Relaxed structures from a DFT study of one Au atom on free-standing graphene with a divacancy

They can include metastable forms and reference structures, such as a clean host or a free molecule. Learned potentials proposed many of the starting structures, and made any amorphous part.

A slab (AuC70, net moment 1 μB), relaxed in r2SCAN+rVV10:
71
Lattice="14.7285 0 0 -7.3642 12.7552 0 0 0 14" pbc="T T F"
C 3.081 3.946 6.615
C 5.532 3.899 6.631
C 4.305 4.622 6.567
C 1.847 4.658 6.615
C 4.282 6.027 6.561
C 1.821 6.056 6.567
C 3.049 6.739 6.561
C 0.581 6.757 6.631
C 5.539 2.488 6.71
C 6.761 4.593 6.676
C 6.746 6.005 6.698
C -0.644 6.057 6.709
C 5.508 6.709 6.654
C 3.027 8.141 6.654
C 0.567 8.169 6.675
C 1.798 8.862 6.698
C 6.736 0.36 6.831
C 4.309 1.798 6.78
C 6.76 1.773 6.779
C 3.107 2.546 6.759
C 7.996 2.467 6.807
C 7.99 3.882 6.764
C 0.622 3.981 6.759
C -0.627 4.647 6.78
C 9.218 4.585 6.818
C -3.086 6.03 6.83
C 9.201 6.002 6.824
C 7.97 6.703 6.806
C -1.874 6.758 6.778
C 5.479 8.101 6.791
C -1.891 8.175 6.806
C 4.246 8.812 6.791
C -0.662 8.878 6.763
C -0.668 10.292 6.818
C 1.791 10.271 6.807
C 0.568 10.986 6.825
C 9.195 0.339 6.927
C 4.278 0.385 6.905
C 9.221 1.754 6.91
C -1.835 3.915 6.905
C 10.449 3.879 6.891
C 11.66 4.61 6.873
C 10.413 6.73 6.859
C -4.333 8.15 6.925
C 7.952 8.11 6.935
C -3.121 8.879 6.909
C -1.894 11.005 6.891
C 3.018 10.958 6.936
C -1.867 12.42 6.873
C 0.593 12.4 6.86
C 1.904 1.887 6.968
C 10.468 2.451 6.967
C 0.653 2.61 6.969
C 6.702 8.773 6.975
C 9.162 8.843 7.02
C 4.218 10.207 6.976
C -3.141 10.308 6.967
C 3.047 12.373 7.022
C 11.697 1.742 7.108
C 12.934 2.498 7.079
C -4.369 11.018 7.107
C -4.333 12.467 7.079
C 11.659 0.294 7.186
C 1.884 0.509 7.18
C -0.53 1.903 7.181
C 6.671 10.139 7.223
C -5.605 10.261 7.185
C 5.416 10.864 7.224
Au 14.714 0.009 7.439
C 7.864 10.851 7.369
C 5.436 12.253 7.37

A slab (AuC70, net moment 1 μB), relaxed in r2SCAN+rVV10:
71
Lattice="14.7285 0 0 -7.3642 12.7552 0 0 0 14" pbc="T T F"
C 5.481 8.098 6.595
C 4.246 8.811 6.595
C 6.713 8.781 6.575
C 4.222 10.219 6.575
C 6.69 10.169 6.568
C 5.436 10.894 6.568
C 5.507 6.704 6.713
C 7.976 6.704 6.743
C 3.026 8.136 6.713
C 7.961 8.115 6.676
C 1.792 10.274 6.743
C 7.875 10.887 6.727
C 3.022 10.967 6.676
C 5.465 12.279 6.727
C 11.673 0.305 6.835
C 4.283 6.025 6.839
C 6.748 6.004 6.764
C 9.206 6.007 6.843
C 3.051 6.736 6.839
C 1.8 8.861 6.764
C 9.171 8.851 6.772
C -5.598 10.276 6.835
C 0.573 10.991 6.844
C 3.054 12.382 6.772
C 9.199 0.344 6.861
C 9.226 1.758 6.918
C 7.998 2.472 6.94
C 7.993 3.887 6.906
C 6.762 4.597 6.876
C 9.222 4.59 6.904
C 10.419 6.734 6.886
C -4.328 8.154 6.861
C -1.884 8.178 6.941
C 0.574 8.169 6.877
C -3.116 8.884 6.919
C -0.656 8.881 6.906
C -0.662 10.297 6.904
C 0.596 12.405 6.886
C 6.741 0.364 6.98
C 11.705 1.744 7.012
C 6.763 1.778 6.993
C 10.474 2.456 6.971
C 5.535 3.906 6.981
C 10.453 3.885 6.983
C 4.307 4.629 6.997
C 11.665 4.615 7.039
C -3.081 6.034 6.981
C 1.829 6.059 6.997
C -1.868 6.761 6.994
C 0.589 6.761 6.981
C -3.136 10.313 6.971
C -4.369 11.024 7.012
C -1.888 11.01 6.983
C -1.862 12.425 7.039
Au 14.711 0.001 7.101
C 5.543 2.495 7.063
C -0.636 6.063 7.064
C 4.286 0.387 7.162
C 4.317 1.805 7.19
C 12.934 2.494 7.198
C -1.834 3.921 7.162
C 3.091 3.959 7.17
C -0.621 4.656 7.19
C 1.857 4.671 7.17
C -4.333 12.463 7.198
C 3.118 2.556 7.292
C 0.629 3.993 7.292
C 1.881 0.488 7.381
C -0.543 1.888 7.381
C 1.909 1.884 7.432
C 0.651 2.611 7.432

A slab (AuC70, net moment 1 μB), relaxed in r2SCAN+rVV10:
71
Lattice="14.7285 0 0 -7.3642 12.7552 0 0 0 14" pbc="T T F"
C 1.903 1.876 6.543
C 0.647 2.602 6.543
C 3.115 2.551 6.619
C 0.625 3.989 6.619
C 1.873 0.485 6.655
C 4.315 1.802 6.726
C -0.544 1.88 6.654
C 3.09 3.958 6.693
C -0.624 4.653 6.726
C 1.856 4.67 6.693
C 4.283 0.385 6.795
C 5.543 2.493 6.828
C 12.933 2.49 6.809
C -1.835 3.917 6.795
C 4.308 4.63 6.846
C -0.639 6.062 6.828
C 1.829 6.061 6.846
C -4.337 12.461 6.81
C 6.762 1.776 6.921
C 5.535 3.906 6.881
C 11.664 4.613 6.909
C -1.87 6.76 6.922
C 0.588 6.762 6.882
C -1.863 12.423 6.909
Au 14.713 0.004 6.994
C 6.739 0.362 6.953
C 11.705 1.742 7.003
C 9.224 1.757 7.039
C 7.997 2.47 6.983
C 10.472 2.454 7.004
C 7.992 3.886 7.001
C 10.452 3.883 6.97
C 6.761 4.597 6.999
C 9.22 4.589 7.023
C -3.083 6.033 6.954
C 4.283 6.027 6.996
C 3.051 6.739 6.996
C -1.886 8.176 6.984
C 0.574 8.169 6.999
C -3.117 8.882 7.04
C -0.657 8.88 7.002
C -3.138 10.312 7.005
C -0.663 10.295 7.023
C -4.371 11.023 7.003
C -1.89 11.009 6.97
C 9.197 0.343 7.101
C 6.746 6.004 7.116
C 9.204 6.005 7.085
C 5.506 6.705 7.149
C 10.418 6.732 7.056
C 3.027 8.136 7.149
C -4.329 8.152 7.102
C 1.8 8.86 7.115
C 0.572 10.989 7.085
C 0.595 12.403 7.056
C 11.671 0.305 7.194
C 7.973 6.703 7.175
C 9.17 8.848 7.213
C -5.598 10.275 7.195
C 1.791 10.272 7.174
C 3.051 12.381 7.213
C 5.479 8.095 7.306
C 7.958 8.112 7.279
C 4.244 8.808 7.305
C 7.877 10.885 7.342
C 3.019 10.964 7.278
C 5.461 12.28 7.342
C 6.71 8.776 7.383
C 4.219 10.214 7.383
C 6.688 10.164 7.457
C 5.431 10.889 7.457

A slab (AuC70, net moment 1 μB), relaxed in r2SCAN+rVV10:
71
Lattice="14.7285 0 0 -7.3642 12.7552 0 0 0 14" pbc="T T F"
C 4.298 6.023 6.543
C 3.064 6.735 6.548
C 5.548 3.896 6.64
C 4.32 4.618 6.582
C 1.837 6.051 6.594
C 5.525 6.705 6.605
C 3.042 8.138 6.611
C 5.555 2.486 6.735
C 3.097 3.943 6.669
C 6.778 4.59 6.663
C 1.864 4.656 6.675
C 6.764 6.002 6.66
C 0.598 6.754 6.661
C 5.497 8.1 6.71
C 0.584 8.166 6.683
C 4.264 8.812 6.711
C 1.814 8.86 6.671
C 6.752 0.358 6.843
C 4.326 1.797 6.834
C 6.777 1.771 6.79
C 3.124 2.546 6.836
C 8.013 2.465 6.806
C 8.007 3.88 6.758
C 0.641 3.981 6.845
C -0.609 4.646 6.85
C 9.235 4.583 6.817
C 9.218 6 6.814
C -0.627 6.055 6.758
C 7.988 6.701 6.768
C -1.857 6.756 6.814
C -1.873 8.173 6.831
C -0.645 8.876 6.779
C -0.651 10.29 6.827
C 1.807 10.269 6.77
C 0.585 10.984 6.813
C 9.212 0.337 6.907
C 9.238 1.752 6.903
C 10.465 3.878 6.907
C 11.677 4.608 6.908
C -3.069 6.028 6.86
C 10.43 6.728 6.864
C -4.316 8.148 6.924
C 7.97 8.109 6.878
C 6.72 8.774 6.887
C -3.104 8.878 6.923
C 4.236 10.208 6.884
C -1.877 11.003 6.913
C 3.036 10.958 6.872
C -1.851 12.418 6.9
C 0.61 12.398 6.851
C 4.296 0.384 6.955
C 10.485 2.449 6.973
C -1.818 3.914 6.964
C 9.179 8.841 6.989
C -3.124 10.307 6.986
C 3.065 12.372 6.977
C 11.676 0.291 7.149
C 11.713 1.74 7.117
C 1.925 1.89 7.074
C 12.95 2.497 7.134
C 0.672 2.613 7.076
C 6.689 10.141 7.126
C 5.436 10.865 7.123
C -4.352 11.016 7.126
C -4.315 12.465 7.134
C -5.589 10.259 7.159
C 1.905 0.509 7.271
C -0.514 1.905 7.271
C 7.877 10.85 7.308
C 5.455 12.248 7.303
Au -0.001 0.002 7.457

A slab (AuC70, net moment 1 μB), relaxed in r2SCAN+rVV10:
71
Lattice="14.7285 0 0 -7.3642 12.7552 0 0 0 14" pbc="T T F"
C 1.914 1.869 6.569
C 3.128 2.543 6.574
C 0.659 2.593 6.569
C 0.636 3.982 6.574
C 3.103 3.952 6.593
C 1.868 4.665 6.593
C 1.885 0.484 6.731
C 4.328 1.795 6.674
C -0.526 1.876 6.731
C 5.557 2.488 6.741
C -0.612 4.647 6.674
C 4.323 4.627 6.71
C -0.626 6.058 6.741
C 1.843 6.059 6.71
C 4.296 0.38 6.771
C 6.777 1.772 6.843
C 12.947 2.486 6.836
C -1.821 3.912 6.771
C 5.55 3.901 6.762
C 4.299 6.026 6.835
C 3.067 6.738 6.835
C -1.856 6.756 6.843
C 0.602 6.758 6.762
C -4.323 12.457 6.836
C 6.753 0.358 6.885
C 8.011 2.466 6.904
C 8.006 3.881 6.905
C 10.466 3.878 6.918
C 6.776 4.593 6.875
C 9.234 4.584 6.94
C 11.677 4.609 6.86
C -3.069 6.029 6.885
C -1.873 8.172 6.904
C 0.587 8.166 6.875
C -0.644 8.875 6.906
C -0.649 10.29 6.94
C -1.877 11.004 6.918
C -1.85 12.418 6.86
C 9.211 0.338 7.039
C 11.718 1.738 7.012
C 9.237 1.752 6.982
C 10.485 2.449 6.971
C 6.76 6.001 6.979
C 9.217 6.001 6.993
C 5.521 6.703 6.993
C 10.431 6.728 6.98
C -4.315 8.147 7.039
C 3.042 8.134 6.993
C -3.104 8.877 6.982
C 1.815 8.857 6.979
C -3.124 10.307 6.971
C -4.356 11.019 7.012
C 0.586 10.984 6.994
C 0.609 12.399 6.98
Au 0.002 0.007 7.103
C 7.986 6.699 7.062
C 1.806 10.267 7.063
C 11.683 0.3 7.198
C 5.492 8.091 7.166
C 7.97 8.106 7.189
C 4.259 8.803 7.166
C 9.183 8.842 7.162
C -5.584 10.269 7.198
C 3.033 10.957 7.189
C 3.063 12.375 7.162
C 6.721 8.769 7.29
C 4.232 10.206 7.29
C 6.698 10.152 7.431
C 5.44 10.878 7.431
C 7.893 10.874 7.381
C 5.469 12.274 7.381

A slab (C70), relaxed in r2SCAN+rVV10:
70
Lattice="14.7285 0 0 -7.3642 12.7552 0 0 0 14" pbc="T T F"
C 1.758 0.026 0.026
C 4.279 0.308 0.032
C 6.733 0.355 0.037
C 9.176 0.393 0.039
C 11.618 0.458 0.034
C 1.677 1.482 0.021
C -0.882 1.55 0.026
C 4.221 1.717 0.025
C 6.688 1.778 0.033
C 9.122 1.807 0.04
C 11.52 1.852 0.038
C 0.419 2.208 0.021
C 2.941 2.328 0.019
C 5.45 2.47 0.026
C 7.901 2.509 0.036
C 10.328 2.54 0.041
C 12.776 2.464 0.033
C 0.52 3.726 0.019
C 2.986 3.792 0.014
C -1.898 3.875 0.033
C 5.461 3.894 0.02
C 7.911 3.935 0.033
C 10.36 3.951 0.039
C -0.65 4.529 0.025
C 1.765 4.496 0.014
C 4.224 4.574 0.014
C 6.691 4.64 0.024
C 11.612 4.611 0.037
C 9.142 4.657 0.036
C -3.085 6.023 0.037
C -0.612 5.97 0.026
C 1.824 5.961 0.014
C 4.276 6.034 0.012
C 6.722 6.078 0.022
C 9.167 6.073 0.035
C -1.83 6.696 0.033
C 0.615 6.691 0.02
C 3.062 6.735 0.012
C 10.423 6.746 0.038
C 5.514 6.809 0.016
C 7.949 6.799 0.028
C -1.804 8.112 0.036
C 0.647 8.13 0.024
C -4.274 8.158 0.039
C 3.113 8.195 0.016
C 7.987 8.24 0.028
C 5.573 8.273 0.016
C -3.022 8.819 0.04
C -0.573 8.834 0.033
C 1.877 8.876 0.022
C 9.236 8.894 0.035
C 4.352 8.978 0.017
C 6.818 9.044 0.022
C -2.99 10.229 0.04
C -5.438 10.306 0.034
C -0.563 10.261 0.036
C 1.888 10.299 0.028
C 4.397 10.441 0.022
C 6.919 10.561 0.023
C -4.182 10.918 0.038
C -1.784 10.962 0.039
C 0.65 10.991 0.035
C 3.117 11.052 0.028
C 8.22 11.219 0.028
C 5.661 11.287 0.023
C -4.281 12.311 0.033
C -1.839 12.376 0.037
C 0.605 12.414 0.038
C 3.059 12.461 0.035
C 5.58 12.743 0.028
